Relaxed structures from a DFT study of BHCl adsorbed on W(110)

They can include metastable forms and reference structures, such as a clean host or a free molecule. Learned potentials proposed many of the starting structures, and made any amorphous part.

A slab (BClHW64), relaxed in rev-vdW-DF2 with the first 32 atoms held:
67
Lattice="10.9878 0 0 -3.6626 10.3594 0 0 0 22.5" pbc="T T F"
W 0 0 6
W 2.747 0 6
W 5.494 0 6
W 8.241 0 6
W -0.916 2.59 6
W 1.831 2.59 6
W 4.578 2.59 6
W 7.325 2.59 6
W -1.831 5.18 6
W 0.916 5.18 6
W 3.663 5.18 6
W 6.41 5.18 6
W -2.747 7.769 6
W 0 7.769 6
W 2.747 7.769 6
W 5.494 7.769 6
W 0.916 1.295 8.243
W 3.663 1.295 8.243
W 6.41 1.295 8.243
W 9.156 1.295 8.243
W 0 3.885 8.243
W 2.747 3.885 8.243
W 5.494 3.885 8.243
W 8.241 3.885 8.243
W -0.916 6.475 8.243
W 1.831 6.475 8.243
W 4.578 6.475 8.243
W 7.325 6.475 8.243
W -1.831 9.064 8.243
W 0.916 9.064 8.243
W 3.663 9.064 8.243
W 6.41 9.064 8.243
W 2.751 0.006 10.488
W 5.499 0 10.491
W -0.915 2.591 10.486
W 1.829 2.595 10.491
W 4.577 2.588 10.496
W 7.33 2.585 10.491
W 0.909 5.186 10.489
W 3.656 5.182 10.491
W 6.401 5.167 10.468
W 9.15 5.183 10.495
W -2.744 7.774 10.484
W -0.004 7.774 10.497
W 2.747 7.771 10.486
W 5.499 7.765 10.494
W -3.657 10.357 10.497
W 4.586 10.356 10.489
W 0.911 1.323 12.65
W 5.489 3.879 12.646
W 8.247 3.869 12.647
W 4.562 6.475 12.647
W 0.944 9.069 12.65
W 3.669 1.304 12.656
W 6.417 1.293 12.658
W 9.167 1.283 12.659
W -0.01 3.903 12.657
W 2.742 3.891 12.658
W -0.911 6.485 12.673
W 1.816 6.481 12.659
W 7.315 6.461 12.7
W -1.8 9.109 12.709
W 3.683 9.061 12.657
W 6.417 9.072 12.673
B 8.201 7.718 14.21
H 7.493 6.712 14.603
Cl -2.089 8.701 15.553

A slab (BClHW64), relaxed in rev-vdW-DF2 with the first 32 atoms held:
67
Lattice="10.9878 0 0 -3.6626 10.3594 0 0 0 22.5" pbc="T T F"
W 0 0 6
W 2.747 0 6
W 5.494 0 6
W 8.241 0 6
W -0.916 2.59 6
W 1.831 2.59 6
W 4.578 2.59 6
W 7.325 2.59 6
W -1.831 5.18 6
W 0.916 5.18 6
W 3.663 5.18 6
W 6.41 5.18 6
W -2.747 7.769 6
W 0 7.769 6
W 2.747 7.769 6
W 5.494 7.769 6
W 0.916 1.295 8.243
W 3.663 1.295 8.243
W 6.41 1.295 8.243
W 9.156 1.295 8.243
W 0 3.885 8.243
W 2.747 3.885 8.243
W 5.494 3.885 8.243
W 8.241 3.885 8.243
W -0.916 6.475 8.243
W 1.831 6.475 8.243
W 4.578 6.475 8.243
W 7.325 6.475 8.243
W -1.831 9.064 8.243
W 0.916 9.064 8.243
W 3.663 9.064 8.243
W 6.41 9.064 8.243
W 2.742 0.005 10.491
W 5.495 0.002 10.496
W 10.987 -0.001 10.486
W 1.823 2.594 10.489
W 4.573 2.59 10.491
W 7.321 2.584 10.489
W 10.066 2.593 10.498
W 0.91 5.184 10.495
W 3.662 5.178 10.486
W 6.415 5.175 10.498
W 9.153 5.175 10.484
W -2.741 7.766 10.495
W 0.009 7.782 10.468
W 2.753 7.767 10.491
W 5.5 7.763 10.489
W 4.58 10.355 10.492
W 9.161 1.267 12.65
W 5.466 3.879 12.65
W 1.849 6.475 12.647
W -1.837 9.081 12.647
W 0.92 9.071 12.647
W 0.904 1.308 12.659
W 3.655 1.297 12.658
W 6.402 1.285 12.655
W 8.209 3.841 12.712
W -0.006 3.879 12.672
W 2.726 3.888 12.657
W -0.905 6.489 12.699
W 4.594 6.468 12.659
W 7.321 6.466 12.672
W 6.42 9.046 12.657
W 3.667 9.058 12.658
B -1.793 5.234 14.208
H -1.087 6.236 14.608
Cl 8.489 4.233 15.539

A slab (BClHW64), relaxed in rev-vdW-DF2 with the first 32 atoms held:
67
Lattice="10.9878 0 0 -3.6626 10.3594 0 0 0 22.5" pbc="T T F"
W 0 0 6
W 2.747 0 6
W 5.494 0 6
W 8.241 0 6
W -0.916 2.59 6
W 1.831 2.59 6
W 4.578 2.59 6
W 7.325 2.59 6
W -1.831 5.18 6
W 0.916 5.18 6
W 3.663 5.18 6
W 6.41 5.18 6
W -2.747 7.769 6
W 0 7.769 6
W 2.747 7.769 6
W 5.494 7.769 6
W 0.916 1.295 8.243
W 3.663 1.295 8.243
W 6.41 1.295 8.243
W 9.156 1.295 8.243
W 0 3.885 8.243
W 2.747 3.885 8.243
W 5.494 3.885 8.243
W 8.241 3.885 8.243
W -0.916 6.475 8.243
W 1.831 6.475 8.243
W 4.578 6.475 8.243
W 7.325 6.475 8.243
W -1.831 9.064 8.243
W 0.916 9.064 8.243
W 3.663 9.064 8.243
W 6.41 9.064 8.243
W 8.235 0.007 10.487
W 1.817 2.574 10.465
W 4.57 2.589 10.5
W 7.312 2.596 10.496
W 10.066 2.59 10.488
W 0.921 5.176 10.503
W 3.667 5.171 10.486
W 6.401 5.185 10.493
W 9.156 5.176 10.489
W -2.742 7.767 10.491
W 0.008 7.761 10.496
W 2.749 7.766 10.492
W 5.501 7.791 10.459
W -0.913 10.357 10.494
W 1.833 10.356 10.488
W 7.322 10.357 10.494
W 0.92 1.307 12.65
W 7.34 6.481 12.645
W 6.41 9.071 12.639
W 3.66 1.281 12.65
W 6.412 1.277 12.655
W 9.154 1.301 12.657
W -0.023 3.884 12.667
W 2.697 3.857 12.675
W 5.503 3.858 12.731
W 8.236 3.888 12.658
W -0.913 6.469 12.664
W 1.803 6.455 12.695
W 4.591 6.499 12.656
W 0.92 9.04 12.66
W -1.832 9.066 12.663
W 3.653 9.078 12.65
B 3.987 4.997 14.167
H 4.187 6.236 14.515
Cl 4.933 3.959 15.384

A slab (BClHW64), relaxed in rev-vdW-DF2 with the first 32 atoms held:
67
Lattice="10.9878 0 0 -3.6626 10.3594 0 0 0 22.5" pbc="T T F"
W 0 0 6
W 2.747 0 6
W 5.494 0 6
W 8.241 0 6
W -0.916 2.59 6
W 1.831 2.59 6
W 4.578 2.59 6
W 7.325 2.59 6
W -1.831 5.18 6
W 0.916 5.18 6
W 3.663 5.18 6
W 6.41 5.18 6
W -2.747 7.769 6
W 0 7.769 6
W 2.747 7.769 6
W 5.494 7.769 6
W 0.916 1.295 8.243
W 3.663 1.295 8.243
W 6.41 1.295 8.243
W 9.156 1.295 8.243
W 0 3.885 8.243
W 2.747 3.885 8.243
W 5.494 3.885 8.243
W 8.241 3.885 8.243
W -0.916 6.475 8.243
W 1.831 6.475 8.243
W 4.578 6.475 8.243
W 7.325 6.475 8.243
W -1.831 9.064 8.243
W 0.916 9.064 8.243
W 3.663 9.064 8.243
W 6.41 9.064 8.243
W 2.75 -0.001 10.488
W 8.248 0.009 10.482
W -0.915 2.588 10.493
W 1.834 2.588 10.491
W 4.58 2.587 10.488
W 7.321 2.603 10.48
W -1.83 5.179 10.495
W 0.917 5.18 10.493
W 3.667 5.176 10.489
W 6.406 5.182 10.487
W -0.014 7.769 10.48
W 2.741 7.76 10.483
W 5.486 7.775 10.496
W 8.237 7.771 10.487
W -3.658 10.356 10.489
W 1.843 10.351 10.497
W 9.182 1.291 12.648
W 8.234 3.879 12.65
W -0.913 6.483 12.65
W 1.843 6.451 12.648
W 0.921 1.294 12.656
W 3.66 1.296 12.66
W 6.421 1.323 12.661
W -0.005 3.888 12.665
W 2.75 3.879 12.656
W 5.491 3.892 12.658
W 4.586 6.465 12.664
W 7.329 6.472 12.656
W 0.893 9.044 12.661
W 3.689 9.046 12.74
W -1.839 9.064 12.658
W 6.421 9.06 12.664
B 2.425 9.94 14.283
H 3.491 9.179 14.57
Cl 5.399 0.066 15.85

A slab (BClHW64), relaxed in rev-vdW-DF2 with the first 32 atoms held:
67
Lattice="10.9878 0 0 -3.6626 10.3594 0 0 0 22.5" pbc="T T F"
W 0 0 6
W 2.747 0 6
W 5.494 0 6
W 8.241 0 6
W -0.916 2.59 6
W 1.831 2.59 6
W 4.578 2.59 6
W 7.325 2.59 6
W -1.831 5.18 6
W 0.916 5.18 6
W 3.663 5.18 6
W 6.41 5.18 6
W -2.747 7.769 6
W 0 7.769 6
W 2.747 7.769 6
W 5.494 7.769 6
W 0.916 1.295 8.243
W 3.663 1.295 8.243
W 6.41 1.295 8.243
W 9.156 1.295 8.243
W 0 3.885 8.243
W 2.747 3.885 8.243
W 5.494 3.885 8.243
W 8.241 3.885 8.243
W -0.916 6.475 8.243
W 1.831 6.475 8.243
W 4.578 6.475 8.243
W 7.325 6.475 8.243
W -1.831 9.064 8.243
W 0.916 9.064 8.243
W 3.663 9.064 8.243
W 6.41 9.064 8.243
W 5.487 0.008 10.494
W 8.236 0.004 10.489
W 10.984 0 10.49
W -0.917 2.592 10.485
W 1.838 2.581 10.494
W 4.568 2.595 10.493
W 7.319 2.595 10.497
W -1.827 5.177 10.487
W 0.924 5.175 10.492
W 3.673 5.187 10.493
W 6.433 5.193 10.46
W -2.742 7.776 10.496
W 0.004 7.764 10.487
W 2.745 7.772 10.484
W 5.491 7.769 10.494
W -0.917 10.348 10.479
W 0.895 1.286 12.641
W 7.318 6.463 12.646
W 0.922 9.033 12.644
W -1.834 9.051 12.645
W 3.647 1.271 12.7
W 6.442 1.292 12.664
W 9.155 1.296 12.656
W -0.007 3.886 12.666
W 2.692 3.921 12.724
W 5.528 3.904 12.675
W 8.253 3.886 12.667
W -0.92 6.466 12.657
W 1.826 6.485 12.666
W 4.569 6.491 12.652
W 3.657 9.072 12.656
W 6.409 9.06 12.661
B 4.137 3.042 14.187
H 3.084 3.721 14.577
Cl 4.157 1.519 15.255
